Relaxed point defects in PtIr3Mo3 (P63/m)

Each is one defect in a periodic cell, named by the atoms that it adds and removes. Nearby atoms may have rearranged, and its site needn't be the most stable one. Unless it was free, the lattice is the bulk crystal's, which may come from another functional.

One interstitial H atom (HIr18Mo18Pt6), relaxed in r2SCAN+rVV10 with the lattice free:
43
Lattice="3.6812 -6.3647 -4.4001 3.6792 6.3621 8.8022 -7.3598 -0.0007 8.8032" pbc="T T T"
Mo 2.638 -3.399 -1.084
Mo 1.074 -2.979 1.114
Pt 3.694 -2.13 1.118
Ir 1.574 -0.273 1.119
Ir -2.652 -5.146 3.32
Pt 0.015 -4.245 3.322
Mo -2.022 -2.409 3.308
Ir 0.566 -1.495 3.313
Mo 3.118 -0.572 3.317
Ir -1.547 0.264 3.314
Ir 1.031 1.209 3.313
Ir -4.213 -4.881 5.521
Mo -1.619 -3.981 5.519
Mo 1.083 -2.97 5.518
Pt -3.676 -2.144 5.493
Ir -0.973 -1.234 5.494
Ir 1.579 -0.275 5.517
Mo -3.103 0.611 5.483
Mo 4.277 0.558 5.515
Ir -0.526 1.489 5.509
Mo 2.057 2.391 5.514
H -2.621 -0.793 6.817
Mo -2.026 -2.437 7.739
Ir 0.572 -1.499 7.717
Mo -4.276 -0.583 7.733
Mo 3.116 -0.565 7.72
Ir -1.511 0.291 7.742
Ir 1.026 1.21 7.717
Pt 3.692 2.122 7.704
Mo -1.042 2.967 7.715
Mo 1.646 3.958 7.716
Ir 4.238 4.87 7.719
Ir -0.995 -1.232 9.925
Ir 1.572 -0.281 9.92
Mo -3.089 0.566 9.929
Ir -0.53 1.486 9.926
Mo 2.061 2.387 9.918
Pt 0.016 4.238 9.921
Ir 2.678 5.137 9.915
Ir -1.545 0.261 12.121
Pt -3.658 2.112 12.119
Mo -1.045 2.958 12.118
Mo -2.607 3.392 14.318
